Crystal record: H6S2IBr (R3m)

H6S2IBr was derived from H3SBr (R3m; itself a constructed crystal) by replacing 50% of the Br by I in an ordered pattern.

Method
Structure relaxed by HSE06+D3 in the program VASP. Also run on that structure: RPA@r2SCAN (VASP). Relaxed separately: r2SCAN+D3(BJ) (our DFT code).

Computing times, on virtual CPUs of a shared AMD EPYC server
Method | k-points | One run
HSE06+D3 (VASP) | 3×3×3 | not given
r2SCAN+D3(BJ) (our DFT code) | 6×6×6 | 33 s on 1 CPU
r2SCAN-L (VASP) | 6×6×6 | not given
LAK (VASP) | 6×6×6 | not given
DD-r2SCANH (VASP) | 4×4×4 | not given
RPA@r2SCAN (VASP) | n/a | not given
HSE06+BSE (VASP) | 7×7×7 | not given
One run is the wall time to compute the 10-atom cell from scratch, at fixed geometry with those k-points, plus any analysis of its bands, orbitals and charges, which differs between methods. One run of DD-r2SCANH (VASP) leaves out the run for its permittivity. Semilocal runs correct the energies, forces and stresses of HSE06+D3 (VASP) for a coarse k-mesh, and a single run's time leaves them out. The time of a method with +BSE in its name includes its semilocal bands and screening, but not the run whose gap it borrows. The RPA's time for a cell covers about twenty starts of its program, on the primitive cell and several k-meshes, which count as one run.

Spin-orbit coupling is left out of the properties listed below, though the crystal holds I. The formation energy's elemental references include the Br2 molecule, the I2 molecule and the S8 molecule. The RPA's numerical error is about 5 meV per atom in a crystal with a clear gap and 15 in one without, or at times three times that, so it doesn't resolve smaller differences. HSE06+D3 (VASP): In tests on layered crystals, this functional mostly had a layer's own lattice within 1%, but put the layers 2 to 3% too far apart. The HSE06+D3 k-mesh is coarse, which can put its gap about 0.05 eV off.

Structure
Trigonal, R3m (No. 160, hexagonal axes), with a = 5.595 Å, c = 19.357 Å
H 9b (0.2122, 0.4245, 0.1573), 9b (0.2446, 0.1223, 0.0069)
S 3a (0, 0, 0.4527), 3a (0, 0, 0.9700)
I 3a (0, 0, 0.2244)
Br 3a (0, 0, 0.7254)

Properties
Property | HSE06+D3 | r2SCAN+D3(BJ) | RPA@r2SCAN
Band gap (eV) | 5.35 | 4.53 | n/a
Formation energy (eV/atom) | n/a | −0.287 | −0.215
Volume per atom (Å³) | 17.49 | 16.60 | n/a

In HSE06+D3 the gap is direct in this ordered cell. PBEsol+D3(BJ) in the program GPAW disagrees on the volume per atom, giving 15.02 Å³. Excitons were added by the Bethe-Salpeter equation (HSE06+BSE, in VASP), on PBEsol bands moved rigidly to the gap of HSE06+D3. A supercell's folded zone can make an indirect gap and its exciton count as direct. In tests, such excitons' binding energies lay up to 35% above those of published calculations. The ions are held still. In a polar crystal their screening weakens the real binding, at times severalfold if it is well under 1 eV. The equation's k-mesh and limited bands can put its refractive index 5% off, or 10% near the absorption edge. HSE06's gap is often 1 to 3 eV too narrow in a wide-gap crystal, and about 1 eV in a thin film, which puts the excitons too low by as much, and an index up to 15% too high. In HSE06+BSE, the lowest direct exciton's binding energy is 0.76 eV, the lowest bright exciton's energy is 4.63 eV and the mean refractive index at 589 nm is 2.24. The binding energy counts from the smallest direct gap, and that exciton is bright. The cohesive energies that follow leave out zero-point motion and spin-orbit coupling. Auxiliary-field quantum Monte Carlo (AFQMC, in our DFT code with VASP) gives a cohesive energy of 2.49 ± 0.05 eV/atom at the HSE06+D3 geometry, while PBEsol gives 2.59, r2SCAN gives 2.43, Hartree-Fock gives 1.51 and the RPA on Hartree-Fock's orbitals gives 2.22.

Stability
At 0 K, HSE06+D3 finds no imaginary vibration at the zone centre. In RPA@r2SCAN (VASP), at the HSE06+D3 geometry, this crystal's energy of mixing from H3SBr and H3SI in the R3m structure is 4.9 meV/atom.